Relaxed surfaces of BeZnSi2As4 (I-4)

Miller indices refer to the conventional cell with roughly a = 5.5 Å, c = 10.9 Å. A slab's termination, or an adsorbate's site, needn't be the most stable one. Unless it was free, the lattice is the bulk crystal's, which may come from another functional.

A (100) slab (16 As, 4 Be, 8 Si and 4 Zn atoms), relaxed in r2SCAN:
32
Lattice="5.4697 0 0 0 10.8102 0 0 0 24.8906" pbc="T T F"
As 3.472 1.618 7.025
As 1.734 3.478 7.069
Si 5.398 2.55 8.36
Si 2.405 10.738 8.482
Zn 0.728 8.948 8.563
Be 2.446 4.886 8.658
As 4.212 4.138 9.643
As 1.448 6.723 9.574
As 4.114 9.594 9.728
As 1.135 1.278 9.927
Zn 2.706 2.743 11.036
Si 2.817 8.086 11.014
Si 0.046 5.468 11.072
Be 5.381 10.782 11.188
As 4.095 6.73 12.439
As 1.375 9.507 12.355
As 4.11 1.324 12.451
As 1.36 4.101 12.536
Be 2.824 5.377 13.703
Si 2.689 0.062 13.818
Si 5.387 2.681 13.877
Zn 0.029 8.148 13.854
As 1.599 6.683 14.963
As 4.091 4.189 15.162
As 3.993 9.543 15.247
As 1.287 1.318 15.316
Be 0.288 10.291 16.232
Zn 2.007 3.543 16.328
Si 0.33 5.332 16.408
Si 2.807 7.955 16.53
As 1.001 8.883 17.821
As 4.733 7.023 17.865

A (100) slab (16 As, 4 Be, 8 Si and 4 Zn atoms), relaxed in r2SCAN:
32
Lattice="5.4697 0 0 0 10.8102 0 0 0 25.0317" pbc="T T F"
As 1.143 10.241 6.891
As 4.789 1.199 7.087
Si 2.849 0.181 8.457
Zn 0.39 8.573 8.48
Si 0.493 2.851 8.552
Be 2.135 4.548 8.891
As 4.152 3.985 9.649
As 1.336 6.583 9.648
As 4.071 9.449 9.817
As 1.439 1.284 10.014
Si 5.348 5.373 11.135
Si 2.69 8.004 11.071
Be 0.057 10.735 11.137
Zn 2.848 2.704 11.277
As 1.394 9.475 12.438
As 4.278 1.238 12.527
As 3.927 6.643 12.505
As 1.341 4.07 12.594
Zn 5.357 8.109 13.755
Be 2.678 5.33 13.895
Si 2.857 10.778 13.897
Si 0.045 2.598 13.961
As 1.296 6.689 15.018
As 4.134 4.044 15.215
As 1.399 1.178 15.384
As 4.053 9.39 15.383
Be 0.6 9.953 16.141
Si 2.242 8.256 16.48
Zn 2.344 3.168 16.551
Si 5.356 5.586 16.575
As 3.416 6.604 17.945
As 1.592 4.836 18.141

A (110) slab (12 As, 3 Be, 6 Si and 3 Zn atoms), relaxed in r2SCAN with the first 8 atoms held:
24
Lattice="6.6464 0 0 -2.1449 6.2907 0 0 0 23.7169" pbc="T T F"
As 4.458 4.015 10.838
Be 0 0 10.888
As 2.14 0.776 10.938
Si 2.251 3.145 10.888
Si 3.323 0 12.821
As 5.569 0.71 12.764
Zn -1.072 3.145 12.821
As 1.231 3.936 12.879
As 2.264 0.825 6.62
As 4.541 3.878 6.937
Be 2.504 2.887 7.465
Si -1.746 6.167 7.475
Zn 3.19 0.033 8.825
Si 5.571 3.131 8.923
As 1.165 3.881 8.92
As 5.54 0.772 9.018
As 2.197 0.876 14.705
Be 2.186 3.148 14.817
As 4.359 3.913 14.848
Si 4.498 6.284 14.763
Si -0.673 2.991 16.22
Zn 1.449 6.025 16.279
As 5.752 0.75 16.8
As 1.324 3.733 16.909

A (102) slab (24 As, 6 Be, 12 Si and 6 Zn atoms), relaxed in r2SCAN with the first 16 atoms held:
48
Lattice="5.4697 0 0 0 15.3796 0 0 0 23.6974" pbc="T T F"
As 4.026 7.619 10.822
As 4.178 15.317 10.815
Zn 2.735 1.9 10.863
As 4.097 3.92 10.853
Be 2.735 5.745 10.863
Si 2.735 9.589 10.863
Si 2.735 13.434 10.863
As 4.108 11.501 10.96
As 1.444 5.682 12.737
As 1.291 13.364 12.745
Si 0 3.799 12.785
Zn 0 7.644 12.785
As 1.362 9.664 12.776
Be 0 11.489 12.785
Si 0 15.334 12.785
As 1.373 1.866 12.883
As 4.088 11.501 6.665
As 4.355 7.869 6.792
As 4.228 3.745 6.892
As 4.25 15.345 6.946
Zn 3.106 5.906 7.368
Be 3.128 9.614 7.442
Si 3.138 13.357 7.479
Si 3.079 1.864 7.604
Si 5.4 7.701 8.848
Zn 5.365 11.517 8.835
As 1.218 1.856 8.929
Si 5.457 3.893 8.912
As 1.405 9.586 8.888
Be 0.019 15.341 8.944
As 1.361 5.79 9.017
As 1.342 13.514 8.951
As 4.104 11.453 14.618
As 4.063 0.036 14.7
Be 2.7 1.898 14.75
As 4.027 3.736 14.705
Si 2.75 9.499 14.701
Si 2.659 5.694 14.808
As 4.102 7.587 14.792
Zn 2.675 13.411 14.778
Si 0.346 11.438 16.136
Be 0.364 7.595 16.151
Si 0.419 15.36 16.172
Zn 0.438 3.742 16.259
As 1.491 9.511 16.712
As 1.676 1.707 16.848
As 1.518 5.821 16.807
As 1.342 13.356 16.958

A (121) slab (20 As, 5 Be, 10 Si and 5 Zn atoms), relaxed in r2SCAN with the first 15 atoms held:
40
Lattice="6.6464 0 0 0.1058 10.198 0 0 0 25.5952" pbc="T T F"
As 2.361 8.018 10.797
Si 3.323 2.2 11.145
As 1.077 1.566 11.468
Si 2.251 5.844 11.742
As 6.69 5.059 12.118
Zn 1.178 9.488 12.338
As 5.521 8.734 12.585
Be 6.646 2.934 12.935
As 4.506 2.197 13.183
Si 5.574 6.578 13.531
As 3.328 5.943 13.854
Si 4.396 0.023 14.127
As 2.294 9.436 14.503
Zn 3.323 3.667 14.724
As 1.019 2.914 14.97
As 2.223 6.437 7.246
Si 4.61 6.407 7.194
As 0.897 10.089 7.655
As 6.631 3.531 8.069
Zn 2.957 0.511 8.15
Be 1.83 4.6 8.515
Si 1.176 7.939 8.727
As 5.539 7.431 9.112
Si 0.104 1.557 9.273
As 4.568 0.686 9.818
Zn 5.7 5.023 9.799
As 3.321 4.364 10.208
Be 4.487 8.718 10.577
Be 2.312 7.321 15.384
As 0.152 6.606 15.63
Si 1.093 0.83 16.011
As 5.437 0.075 16.292
Si 0.147 4.385 16.495
Zn 5.14 7.891 16.805
As 4.627 3.653 16.915
Be 4.069 1.588 17.205
Si 3.106 5.127 17.718
As 2.981 7.369 17.665
As 2.065 1.376 18.124
As 1.35 3.793 18.505

A (001) slab (24 As, 6 Be, 12 Si and 6 Zn atoms), relaxed in r2SCAN with the first 20 atoms held:
48
Lattice="5.4697 0 0 0 10.9395 0 0 0 30.1553" pbc="T T F"
Si 2.735 0 12.375
Zn 0 2.735 12.375
Si 2.735 5.47 12.375
Zn 0 8.205 12.375
As 4.108 1.291 13.789
As 1.362 4.178 13.789
As 4.108 6.761 13.789
As 1.362 9.648 13.789
Be 0 0 15.078
Si 2.735 2.735 15.078
Be 0 5.47 15.078
Si 2.735 8.205 15.078
As 1.291 1.362 16.367
As 4.178 4.108 16.367
As 1.291 6.832 16.367
As 4.178 9.578 16.367
Zn 2.735 0 17.78
Si 0 2.735 17.78
Zn 2.735 5.47 17.78
Si 0 8.205 17.78
Zn 3.493 10.678 7.477
Si 4.874 8.711 7.681
As 0.897 3.538 8.199
As 3.991 6.702 8.219
As 1.422 9.587 8.436
As 4.42 1.811 8.479
Be 2.631 2.777 9.623
Si 5.458 5.315 9.577
Be 2.762 8.174 9.649
Si 0.047 0.124 9.768
As 1.407 6.792 10.91
As 1.508 1.433 11.031
As 3.973 4.077 10.965
As 4.057 9.586 10.966
As 1.36 9.493 19.148
As 4.143 1.446 19.194
As 1.418 3.98 19.229
As 4.083 6.901 19.181
Be 2.732 8.286 20.446
Si 0.107 0.047 20.504
Si 5.43 5.404 20.482
Be 2.734 2.598 20.576
As 3.686 10.029 21.655
As 1.182 7.002 21.78
As 1.873 0.883 21.945
As 4.006 4.094 21.874
Si 3.152 6.117 22.507
Zn 4.545 8.033 22.68

A (110) slab (20 As, 5 Be, 10 Si and 5 Zn atoms), relaxed in r2SCAN with the first 16 atoms held:
40
Lattice="6.6464 0 0 -2.1449 6.2907 0 0 0 31.4523" pbc="T T F"
Si 3.323 0 12.821
As 5.569 0.71 12.764
Zn -1.072 3.145 12.821
As 1.231 3.936 12.879
As 2.207 0.869 14.705
Si 0 0 14.755
Be 2.251 3.145 14.755
As 4.391 3.921 14.805
As 1.173 3.855 16.631
Zn 3.323 0 16.689
As 5.627 0.791 16.747
Si -1.072 3.145 16.689
Be 0 0 18.623
Si 2.251 3.145 18.623
As 4.458 4.015 18.573
As 2.14 0.776 18.673
As 2.273 0.827 6.604
As 4.563 3.868 6.923
Be 2.522 2.884 7.464
Si -1.725 6.156 7.471
Zn 3.214 0.03 8.798
Si -1.05 3.123 8.908
As 1.191 3.881 8.928
As 5.561 0.762 9.019
As 4.498 3.992 10.831
As 2.153 0.779 10.904
Si 2.275 3.157 10.909
Be 4.497 6.271 10.907
Si 3.333 0.01 20.546
As 5.583 0.712 20.483
Zn 5.573 3.135 20.552
As 1.228 3.94 20.622
As 2.212 0.88 22.437
Si -2.134 6.289 22.486
Be 2.193 3.15 22.554
As 4.367 3.917 22.577
Si -0.667 2.993 23.953
Zn 1.459 6.027 24.009
As 5.763 0.75 24.525
As 1.329 3.735 24.643
